Relaxed surfaces of La6Ga11TaO28 (C2)

Miller indices refer to the conventional cell with roughly a = 17.7 Å, b = 8.3 Å, c = 10.4 Å, beta = 125.7°. A slab's termination, or an adsorbate's site, needn't be the most stable one. Unless it was free, the lattice is the bulk crystal's, which may come from another functional.

A (11-1) slab (22 Ga, 12 La, 56 O and 2 Ta atoms), relaxed in r2SCAN with the first 37 atoms held:
92
Lattice="9.7105 0 0 0.8115 9.6817 0 0 0 28.4283" pbc="T T F"
O 1.222 3.426 12.042
La 2.709 7.609 12.107
O 5.243 8.409 12.173
Ga 0.794 1.636 12.434
O 6.818 0.806 12.49
Ga 8.772 9.004 12.471
La 4.453 1.183 12.94
La 8.959 5.337 12.936
O 0.839 8.874 12.851
O 5.988 5.512 13.025
Ga 2.494 4.277 13.067
O 8.256 3.018 13.298
Ga 6.153 7.332 13.296
O 7.995 7.539 13.305
O 1.495 5.649 13.805
O 0.769 1.421 14.242
O 3.484 3.267 14.186
O 2.919 8.149 14.413
Ga 8.053 1.875 14.775
Ga 1.247 9.198 14.792
O 8.219 0.069 14.928
O 6.226 2.309 15.051
O 5.785 7.517 15.093
O 3.964 0.561 15.24
La 5.463 4.611 15.22
O 7.94 5.414 15.342
Ga 1.748 6.145 15.572
Ga 4.257 8.497 15.6
O 0.652 7.578 15.822
O 3.518 5.843 16.098
La 8.006 7.971 16.143
La 1.911 2.348 16.152
Ga 5.23 1.394 16.307
O 8.824 2.582 16.3
O 1.362 0.051 16.492
Ga 8.918 4.416 16.483
O 1.032 4.667 16.492
O 4.628 7.184 7.948
O 6.095 4.101 8.358
O 2.615 5.726 8.515
Ga 2.797 7.531 8.5
O 9.152 3.478 8.566
Ga 4.541 5.336 8.645
O 1.035 8.27 8.583
La 9.115 1.054 8.818
O 8.078 6.451 8.911
Ga 7.778 4.63 9.006
O 1.525 1.649 9.094
Ga 5.297 2.578 9.385
O 3.842 3.671 9.44
O 4.535 0.869 9.638
O 7.032 1.869 9.712
La 1.467 4.11 9.699
Ga 9.522 7.314 9.715
La 6.104 8.11 9.709
Ga 2.736 0.675 9.987
O 3.443 8.503 9.959
O 5.451 5.98 10.203
O 8.53 8.655 10.57
O 7.887 4.252 10.959
O 0.662 6.254 10.959
O 9.165 1.496 11.165
Ta 7.494 2.44 11.538
Ga 5.128 4.835 11.548
O 5.516 3.009 11.61
O 2.391 0.844 11.83
O 3.388 5.284 11.855
O 4.195 2.667 17.158
O 5.661 5.372 17.385
O 4.479 8.159 17.399
O 6.213 0.404 17.457
Ta 4.028 6.314 18.04
Ga 1.809 8.747 18.003
O 2.154 6.935 18.233
O 8.538 4.577 18.296
O 9.751 9.134 18.353
O 7.485 7.207 18.534
La 8.008 1.665 18.668
Ga 6.909 5.388 18.742
Ga 4.558 3.272 18.919
O 3.331 4.659 18.942
O 0.791 2.495 19.065
O 6.31 3.622 19.335
La 0.944 5.144 19.264
La 5.659 9.032 19.322
O 2.915 9.391 19.391
Ga 2.143 1.467 19.575
O 5.037 6.776 19.573
Ga 8.78 8.116 19.625
O 3.883 1.821 19.877
O 7.81 9.623 20.125
O 9.665 6.754 20.369

A (100) slab (22 Ga, 12 La, 56 O and 2 Ta atoms), relaxed in r2SCAN with the first 40 atoms held:
92
Lattice="8.2414 0 0 0 10.2473 0 0 0 30.959" pbc="T T F"
O 6.093 6.364 12.426
O 6.089 1.178 12.503
O 0.594 1.177 12.882
O 0.519 6.366 12.949
O 2.494 8.626 12.9
O 2.49 3.608 13.007
O 7.89 3.857 13.439
O 7.795 9.056 13.483
Ga 6.569 2.614 13.602
Ga 6.612 7.614 13.647
O 5.071 3.569 14.125
O 5.116 8.664 14.108
O 3.426 0.916 14.272
Ga 3.439 2.719 14.317
O 3.481 6.036 14.312
Ga 3.473 7.838 14.254
La 1.08 5.124 14.908
La 1.082 10.237 14.969
O 6.908 1.566 15.129
O 6.915 6.66 15.209
O 2.795 8.697 15.75
O 2.788 3.543 15.83
La 5.203 5.119 15.99
La 5.201 10.232 16.052
Ga 7.56 2.39 16.642
O 7.602 9.32 16.647
O 7.546 4.193 16.687
Ga 7.594 7.518 16.706
O 0.95 1.54 16.834
O 0.995 6.692 16.851
Ga 2.491 7.742 17.312
Ga 2.449 2.495 17.357
O 3.77 1.252 17.52
O 3.675 6.301 17.476
O 6.611 1.501 17.952
O 4.64 8.99 18.01
O 4.715 3.932 18.077
O 6.614 6.731 18.059
O 1.968 3.931 18.456
O 1.973 8.992 18.533
O 2.999 6.414 8.014
La 4.943 4.802 8.159
O 7.19 4.181 8.461
O 2.872 3.696 8.661
La 1.092 5.232 8.944
O 5.23 2.453 9.008
Ga 3.45 7.518 9.415
Ga 3.537 2.261 9.504
O 5.09 6.526 9.72
Ga 6.889 2.94 9.889
O 3.628 9.209 9.865
O 7.705 1.343 10.312
O 7.954 6.454 10.444
Ga 6.394 7.314 10.707
O 2.526 6.521 10.804
O 0.578 3.849 10.852
O 2.794 1.754 11.013
O 0.64 9.082 10.957
O 6.116 4.04 11.211
O 6.174 9.03 11.226
Ta 7.653 0.044 11.714
Ga 1.315 7.594 11.804
Ga 1.348 2.585 11.936
Ga 7.681 5.055 11.924
La 4.074 10.122 11.927
La 4.099 5.093 12.081
La 8.22 0.016 18.878
Ga 3.561 0.054 19.035
Ga 5.469 2.524 19.023
La 8.195 5.234 19.032
Ta 3.532 5.065 19.245
Ga 5.436 7.763 19.155
O 1.995 1.069 19.748
O 2.053 6.327 19.733
O 6.915 3.355 19.946
O 4.76 6.274 20.002
O 4.699 1.26 20.107
O 6.646 8.835 20.155
Ga 2.274 8.043 20.252
O 3.834 8.902 20.515
O 3.585 3.766 20.647
Ga 2.768 2.169 21.07
O 7.749 6.148 21.094
O 0.969 8.831 21.239
Ga 7.658 2.848 21.455
Ga 7.571 7.839 21.544
O 1.109 2.657 21.951
La 5.213 10.125 22.016
O 6.993 1.413 22.298
O 3.069 0.928 22.498
La 0.822 0.307 22.8
O 7.12 8.943 22.945

A (11-1) slab (22 Ga, 12 La, 56 O and 2 Ta atoms), relaxed in r2SCAN with the first 40 atoms held:
92
Lattice="9.7105 0 0 0.8115 9.6817 0 0 0 29.4343" pbc="T T F"
O 6.416 4.348 12.162
Ga 4.744 5.397 12.542
Ga 2.651 7.756 12.524
O 2.818 5.95 12.678
O 9.282 3.716 12.843
O 0.825 8.19 12.8
La 8.961 0.81 12.97
O 8.273 6.442 12.989
O 1.726 1.613 13.092
Ga 5.245 2.344 13.322
Ga 7.754 4.696 13.35
O 4.149 3.777 13.572
O 7.015 2.042 13.848
La 1.793 4.171 13.893
La 6.22 8.228 13.902
O 3.423 8.462 14.049
Ga 9.538 7.274 14.057
Ga 2.705 0.615 14.232
O 4.529 0.866 14.242
O 5.671 5.932 14.242
O 8.513 8.604 14.819
O 7.891 4.304 15.176
O 0.731 6.204 15.192
O 9.143 1.494 15.33
Ga 5.172 4.848 15.618
Ta 7.452 2.449 15.74
O 3.393 5.237 15.942
O 2.319 0.75 16.037
O 5.571 3.052 15.988
O 1.222 3.426 16.214
La 2.709 7.609 16.278
O 5.243 8.409 16.344
Ga 0.794 1.636 16.605
Ga 8.772 9.004 16.643
O 6.818 0.806 16.662
O 0.839 8.874 17.023
La 4.453 1.183 17.112
La 8.959 5.337 17.108
Ga 2.494 4.277 17.238
O 5.988 5.512 17.197
O 1.159 0.521 8.789
O 3.67 7.571 8.843
O 9.766 8.64 9.249
Ga 8.918 0.8 9.385
O 7.223 1.55 9.393
Ta 2.101 8.383 9.403
O 6.582 6.565 9.635
La 6.354 4.126 9.906
O 5.344 9.511 9.942
Ga 5.178 7.659 10.05
O 8.585 4.654 10.076
O 1.414 6.646 10.153
Ga 6.051 0.635 10.591
O 4.26 4.915 10.588
La 8.613 7.071 10.676
O 9.632 1.705 10.82
Ga 2.541 5.362 10.77
La 2.716 1.534 10.859
O 1.729 3.747 10.933
Ga 9.599 3.55 11.047
O 2.678 8.968 11.08
O 5.053 1.997 11.431
O 7.861 9.242 11.688
O 4.873 7.302 11.873
O 8.31 2.997 17.393
Ga 6.125 7.324 17.521
O 7.974 7.584 17.462
O 3.62 3.155 18.083
O 1.117 4.966 18.343
O 1.023 1.384 18.421
O 3.083 8.394 18.351
Ga 1.337 9.246 18.818
O 8.387 0.252 19.041
Ga 8.293 2.081 19.131
O 5.831 7.497 19.317
O 4.065 0.621 19.449
O 6.488 2.441 19.362
La 5.545 4.669 19.555
O 3.445 5.368 19.644
O 8.088 5.602 19.554
Ga 4.335 8.547 19.775
O 0.867 7.768 19.885
La 2.373 3.08 20.148
Ga 9.572 4.812 20.17
La 8.151 8.162 20.193
O 9.425 3.001 20.253
Ga 2.285 6.624 20.458
Ga 5.397 1.45 20.552
O 4.447 2.958 21.037
O 6.269 0.056 21.248
O 1.256 5.219 21.217
O 3.443 7.861 21.166

A (110) slab (22 Ga, 12 La, 56 O and 2 Ta atoms), relaxed in r2SCAN with the first 40 atoms held:
92
Lattice="9.7105 0 0 4.3088 8.7079 0 0 0 30.5947" pbc="T T F"
O 6.893 2.808 12.231
O 4.139 7.206 12.329
O 11.53 5.761 12.704
O 4.632 1.389 12.765
O 1.438 2.705 12.804
O 8.488 7.12 12.758
O 4.039 3.974 13.274
O 11.165 8.322 13.305
Ga 4.539 5.72 13.404
Ga 7.059 1.475 13.459
O 6.317 5.697 13.91
O 8.886 1.385 13.966
O 1.918 0.101 14.089
Ga 9.883 2.93 14.139
O 8.979 4.49 14.117
Ga 7.216 7.301 14.077
La 3.491 2.172 14.738
La 10.462 6.489 14.771
O 6.288 2.122 15.01
O 3.722 6.436 14.96
O 10.908 2.594 15.634
O 8.215 6.92 15.588
La 13.958 8.664 15.778
La 7.001 4.343 15.886
Ga 6.194 1.018 16.487
O 4.467 3.851 16.521
Ga 3.557 5.407 16.485
O 11.482 8.211 16.452
O 11.426 5.274 16.644
O 4.37 0.856 16.678
Ga 7.963 7.888 17.147
Ga 10.649 3.67 17.161
O 8.872 4.037 17.322
O 6.193 8.479 17.279
O 6.58 2.259 17.805
O 6.792 5.679 17.842
O 3.926 6.607 17.835
O 9.467 1.235 17.877
O 2.081 2.681 18.268
O 9.059 7.104 18.372
O 10.491 4.313 7.935
O 7.976 8.574 8.001
La 10.182 6.291 8.765
La 3.327 1.914 8.88
Ga 9.828 3.245 9.245
Ga 7.097 7.575 9.224
O 8.04 3.117 9.525
O 5.306 7.425 9.484
O 1.131 1.792 9.613
O 8.095 6.121 9.637
O 12.41 6.374 10.106
O 5.367 1.907 10.186
Ga 4.507 6.109 10.367
Ga 7.156 1.915 10.476
O 3.047 0.133 10.682
O 3.259 3.51 10.693
O 10.123 4.505 10.687
O 10.242 7.781 10.756
O 8.223 0.515 11.087
O 5.535 4.9 11.193
La 0.933 0.632 11.663
Ga 4.833 3.105 11.709
Ga 11.616 4.149 11.727
La 7.955 4.971 11.692
Ta 11.879 7.449 11.695
Ga 8.86 8.622 11.699
Ta 1.417 0.798 18.888
Ga 8.078 2.027 18.882
La 4.477 2.723 18.918
Ga 8.435 5.124 18.894
Ga 5.433 6.278 18.896
La 11.485 7.086 18.92
O 10.351 4.971 19.414
O 3.295 0.599 19.505
O 5.299 7.893 19.832
O 7.726 0.528 19.912
O 8.114 3.529 19.908
O 4.967 4.836 19.92
Ga 8.383 7.733 20.127
Ga 10.968 3.493 20.215
O 7.591 6.129 20.419
O 10.4 1.754 20.475
O 5.613 2.382 20.971
O 12.578 6.706 20.966
O 2.785 3.625 21.112
O 9.86 7.993 21.068
Ga 6.46 0.829 21.35
Ga 3.718 5.159 21.378
La 6.69 4.294 21.714
La 13.657 8.505 21.829
O 5.005 5.497 22.602
O 7.712 0.949 22.66
